Computed properties of Fr2Au6Se3S (Cm)

Fr2Au6Se3S was derived from FrAu3Se2 (P-3m1; itself a constructed crystal) by replacing 25% of the Se by S in an ordered pattern.

Method
Structure relaxed by PBEsol in a DFT program. Also run on that structure: the hybrid HSE06. Relaxed separately: the machine-learned potential PET-MAD-S 1.6+D3(BJ).

Computing times, on virtual CPUs of a shared AMD EPYC server
Method | k-points | One run
PBEsol | 5×5×5 | 2.7 min on 2 CPUs
r2SCAN | 5×5×5 | 98 s on 2 CPUs
HSE06 | 3×3×3 | 86 s on 4 CPUs
r2SCAN0 | 3×3×3 | 1.8 min on 4 CPUs
PET-MAD-S 1.6+D3(BJ) | n/a | under 1 s on 1 CPU
One run is the wall time to compute the 12-atom cell from scratch, at fixed geometry with those k-points, plus any analysis of its bands, orbitals and charges, which differs between methods.

The formation energy's elemental references include the S8 molecule.

Structure
The crystal is monoclinic (Cm). Its primitive cell in fractional coordinates:
a, b, c = 6.23, 8.235, 8.226 Å; α, β, γ = 98.24°, 112.25°, 67.77°
S 0.6671 0.4471 0.7812
Se 0.6664 0.9236 0.2564
Se 0.3371 0.5648 0.2389
Se 0.3301 0.0685 0.7288
Au 0.5016 0.2446 0.2477
Au 0.5007 0.7499 0.7513
Au 0.5043 0.5013 0.0036
Au 0.4972 0.9964 0.4921
Au 0.998 0.5013 0.0036
Au 0.9984 0.9964 0.4921
Fr 0.9924 0.0082 0.9929
Fr 0.0067 0.498 0.5115

Properties
Property | PBEsol | HSE06 | PET-MAD-S 1.6+D3(BJ)
Band gap (eV) | 1.65 | 2.47 | n/a
Formation energy (eV/atom) | −0.385 | n/a | −0.477
Volume per atom (Å³) | 30.13 | n/a | 29.76
Bulk modulus (GPa) | 12 | n/a | 17

In PBEsol the gap is direct in this ordered cell; the valence edge is mainly Au d and Au s. r2SCAN0 typically makes a semiconductor's gap 0.7 eV too wide. The hybrid r2SCAN0 in a DFT program disagrees on the band gap, giving 3.34 eV.

Stability
At 0 K, PBEsol finds no imaginary vibration at the zone centre.